Relaxed structures: P63/mmc RhTe(10-10) on Pm-3m HoHg(100)

6 cells of RhTe(10-10) on 10 of HoHg(100), with [1-210] along [013]; the film is strained by +1.7% and −3.7% in the plane and +1.6% along its normal. The learned potential PET-MAD placed the film on the substrate, for up to three pairs of terminations. DFT then relaxed up to 6 Å on each side of the interface, with the rest of the substrate held and the rest of the film rigid, and the same atoms of each slab alone.

The interface (40 Hg, 40 Ho, 48 Rh and 48 Te atoms), relaxed in r2SCAN+rVV10:
176
Lattice="3.66 10.98 0 -10.98 3.66 0 0 0 40.96" pbc="T T F"
Hg -1.831 1.824 6.681
Hg -9.151 5.484 6.681
Hg -5.491 5.484 6.681
Hg -1.831 5.484 6.681
Hg 1.829 5.484 6.681
Hg -5.491 9.144 6.681
Hg -1.831 9.144 6.681
Hg 1.829 9.144 6.681
Hg -5.491 12.804 6.681
Hg -1.831 12.804 6.681
Ho -7.32 3.655 8.363
Ho -3.66 3.655 8.363
Ho 0 3.655 8.363
Ho -7.32 7.315 8.363
Ho -3.66 7.315 8.363
Ho 0 7.315 8.363
Ho -7.32 10.975 8.363
Ho -3.66 10.975 8.363
Ho 0 10.975 8.363
Ho -7.32 14.635 8.363
Hg -5.486 1.836 10.246
Hg -1.826 1.836 10.246
Hg -9.146 5.496 10.246
Hg -5.486 5.496 10.246
Hg -1.826 5.496 10.246
Hg -9.146 9.156 10.246
Hg -5.486 9.156 10.246
Hg -1.826 9.156 10.246
Hg 1.834 9.156 10.246
Hg -5.486 12.816 10.246
Ho 0 0 12.127
Ho -7.32 3.66 12.127
Ho -3.66 3.66 12.127
Ho 0 3.66 12.127
Ho -7.32 7.32 12.127
Ho -3.66 7.32 12.127
Ho 0 7.32 12.127
Ho -7.32 10.98 12.127
Ho -3.66 10.98 12.127
Ho 0 10.98 12.127
Hg -5.49 1.83 13.957
Hg -1.83 1.83 13.957
Hg -9.15 5.49 13.957
Hg -5.49 5.49 13.957
Hg -1.83 5.49 13.957
Hg 1.83 5.49 13.957
Hg 1.83 9.15 13.957
Hg -5.49 9.15 13.957
Hg -1.83 9.15 13.957
Hg -5.49 12.81 13.957
Ho -3.648 3.573 15.692
Ho 0.005 7.349 15.723
Ho -0.155 0.149 15.798
Ho -3.628 7.45 15.829
Ho -7.197 10.924 15.799
Ho -3.664 11.019 15.786
Ho -0.042 10.975 15.751
Ho -7.448 3.592 15.947
Ho 0.058 3.831 15.932
Ho -7.292 7.223 16.051
Hg -2.084 5.426 17.431
Hg -5.108 5.465 17.417
Hg 1.9 8.979 17.394
Hg -5.346 1.89 17.604
Hg -1.827 2.003 17.588
Hg -9.492 5.586 17.729
Hg -1.978 9.239 17.686
Hg -8.927 9.282 17.675
Hg -5.435 9.303 17.694
Hg -6.129 13.065 17.755
Ho -0.235 6.98 19.111
Ho 0.343 10.668 19.154
Ho -4.011 11.976 19.214
Ho -7.138 4.795 19.257
Ho -7.882 11.375 20.233
Ho -10.364 3.956 20.325
Ho -3.692 5.918 20.341
Ho -9.181 7.642 20.343
Ho -4.82 2.411 20.598
Ho -2.479 9.384 20.684
Te -0.965 4.847 21.025
Te -2.063 1.434 21.125
Te -6.401 6.923 21.133
Te -5.256 10.328 21.263
Te -7.668 3.025 21.438
Te 0.361 8.683 21.359
Rh 1.115 6.293 22.077
Rh 2.425 10.044 22.109
Rh -1.723 7.158 22.201
Rh -0.083 2.659 22.338
Rh -5.604 4.57 22.27
Rh -8.435 5.419 22.3
Rh -0.452 11.003 22.33
Rh -2.954 3.686 22.365
Rh -6.032 12.649 22.409
Rh -4.35 8.097 22.479
Rh -7.277 9.078 22.461
Rh -3.13 11.755 22.451
Te -10.381 4.057 23.609
Te -3.662 5.872 23.644
Te -9.205 7.712 23.598
Te -8 11.347 23.598
Te -4.849 2.24 23.685
Te -2.43 9.514 23.724
Te -0.331 6.782 24.745
Te -1.527 3.137 24.776
Te -7.038 4.983 24.754
Te -5.84 8.628 24.797
Te 0.909 10.477 24.761
Te -4.603 12.269 24.781
Rh 1.659 8.16 25.936
Rh -0.768 0.852 25.954
Rh -3.515 1.752 25.988
Rh -6.281 2.693 25.967
Rh -9.006 3.602 25.971
Rh 0.445 4.527 25.955
Rh -2.301 5.437 25.977
Rh -5.068 6.331 25.982
Rh -7.809 7.236 25.974
Rh -1.063 9.079 25.986
Rh -3.849 10.006 25.985
Rh -6.584 10.914 25.977
Te -4.291 4.053 27.17
Te -9.781 5.883 27.17
Te -3.071 7.713 27.17
Te -8.561 9.543 27.17
Te -1.851 11.373 27.17
Te -7.341 13.203 27.17
Te -2.155 1.306 28.273
Te -7.645 3.136 28.273
Te -0.935 4.966 28.273
Te -6.425 6.796 28.273
Te 0.285 8.626 28.273
Te -5.205 10.456 28.273
Rh -0.178 2.679 29.506
Rh -2.916 3.593 29.505
Rh -5.668 4.509 29.506
Rh -8.406 5.423 29.505
Rh 1.042 6.339 29.506
Rh -1.696 7.253 29.505
Rh -4.448 8.169 29.506
Rh -7.186 9.083 29.505
Rh 2.262 9.999 29.506
Rh -0.476 10.913 29.505
Rh -3.228 11.829 29.506
Rh -5.966 12.743 29.505
Te -4.901 2.22 30.645
Te -10.391 4.05 30.645
Te -3.681 5.88 30.645
Te -9.171 7.71 30.645
Te -2.461 9.54 30.645
Te -7.951 11.37 30.645
Te -1.548 3.132 31.861
Te -7.038 4.962 31.861
Te -0.328 6.792 31.861
Te -5.818 8.622 31.861
Te 0.892 10.452 31.861
Te -4.598 12.282 31.861
Rh -0.726 0.822 32.871
Rh -3.59 1.782 32.871
Rh -6.216 2.652 32.871
Rh -9.08 3.612 32.871
Rh 0.494 4.482 32.871
Rh -2.37 5.442 32.871
Rh -4.996 6.312 32.871
Rh -7.86 7.272 32.871
Rh 1.714 8.142 32.871
Rh -1.15 9.102 32.871
Rh -3.776 9.972 32.871
Rh -6.64 10.932 32.871
Te -4.297 4.048 34.162
Te -9.787 5.878 34.162
Te -3.077 7.708 34.162
Te -8.567 9.538 34.162
Te -1.857 11.368 34.162
Te -7.347 13.198 34.162

The strained slab of P63/mmc RhTe(10-10) alone (48 Rh and 48 Te atoms), relaxed in r2SCAN+rVV10:
96
Lattice="3.66 10.98 0 -10.98 3.66 0 0 0 25.92" pbc="T T F"
Te -2.16 1.343 6.59
Te -7.65 3.173 6.59
Te -0.94 5.003 6.59
Te -6.43 6.833 6.59
Te 0.28 8.664 6.59
Te -5.21 10.493 6.59
Rh -0.216 2.729 7.86
Rh -2.883 3.618 7.86
Rh -5.707 4.559 7.86
Rh -8.373 5.448 7.86
Rh 1.004 6.389 7.86
Rh -1.663 7.278 7.86
Rh -4.487 8.219 7.86
Rh -7.153 9.108 7.86
Rh 2.223 10.049 7.86
Rh -0.443 10.938 7.86
Rh -3.266 11.879 7.86
Rh -5.933 12.768 7.86
Te -4.905 2.259 8.867
Te -10.395 4.088 8.867
Te -3.685 5.918 8.867
Te -9.175 7.748 8.867
Te -2.465 9.578 8.867
Te -7.955 11.409 8.867
Te -1.55 3.173 10.057
Te -7.04 5.003 10.057
Te -0.33 6.833 10.057
Te -5.82 8.663 10.057
Te 0.89 10.493 10.057
Te -4.6 12.323 10.057
Rh -0.792 0.887 11.206
Rh -3.528 1.799 11.207
Rh -6.282 2.717 11.207
Rh -9.018 3.629 11.207
Rh 0.428 4.547 11.206
Rh -2.308 5.459 11.207
Rh -5.062 6.377 11.206
Rh -7.798 7.289 11.207
Rh 1.648 8.207 11.206
Rh -1.088 9.119 11.207
Rh -3.842 10.037 11.207
Rh -6.578 10.949 11.207
Te -4.295 4.088 12.406
Te -9.785 5.918 12.406
Te -3.075 7.748 12.406
Te -8.565 9.578 12.406
Te -1.855 11.408 12.406
Te -7.345 13.238 12.406
Te -2.159 1.342 13.51
Te -7.649 3.172 13.51
Te -0.939 5.002 13.51
Te -6.429 6.832 13.51
Te 0.281 8.662 13.51
Te -5.209 10.492 13.51
Rh -0.182 2.714 14.743
Rh -2.92 3.628 14.742
Rh -5.672 4.544 14.743
Rh -8.41 5.458 14.742
Rh 1.038 6.374 14.743
Rh -1.7 7.288 14.742
Rh -4.452 8.204 14.743
Rh -7.19 9.118 14.742
Rh 2.258 10.034 14.743
Rh -0.48 10.948 14.742
Rh -3.232 11.864 14.743
Rh -5.97 12.778 14.742
Te -4.905 2.256 15.882
Te -10.395 4.086 15.882
Te -3.685 5.916 15.882
Te -9.175 7.746 15.882
Te -2.465 9.576 15.882
Te -7.955 11.406 15.882
Te -1.552 3.167 17.097
Te -7.042 4.997 17.097
Te -0.332 6.827 17.097
Te -5.822 8.657 17.097
Te 0.888 10.487 17.097
Te -4.602 12.317 17.097
Rh -0.73 0.858 18.108
Rh -3.594 1.818 18.108
Rh -6.22 2.688 18.108
Rh -9.084 3.648 18.108
Rh 0.49 4.518 18.108
Rh -2.374 5.478 18.108
Rh -5 6.348 18.108
Rh -7.864 7.308 18.108
Rh 1.71 8.178 18.108
Rh -1.154 9.138 18.108
Rh -3.78 10.008 18.108
Rh -6.644 10.968 18.108
Te -4.301 4.084 19.398
Te -9.791 5.914 19.398
Te -3.081 7.744 19.398
Te -8.571 9.574 19.398
Te -1.861 11.404 19.398
Te -7.351 13.234 19.398
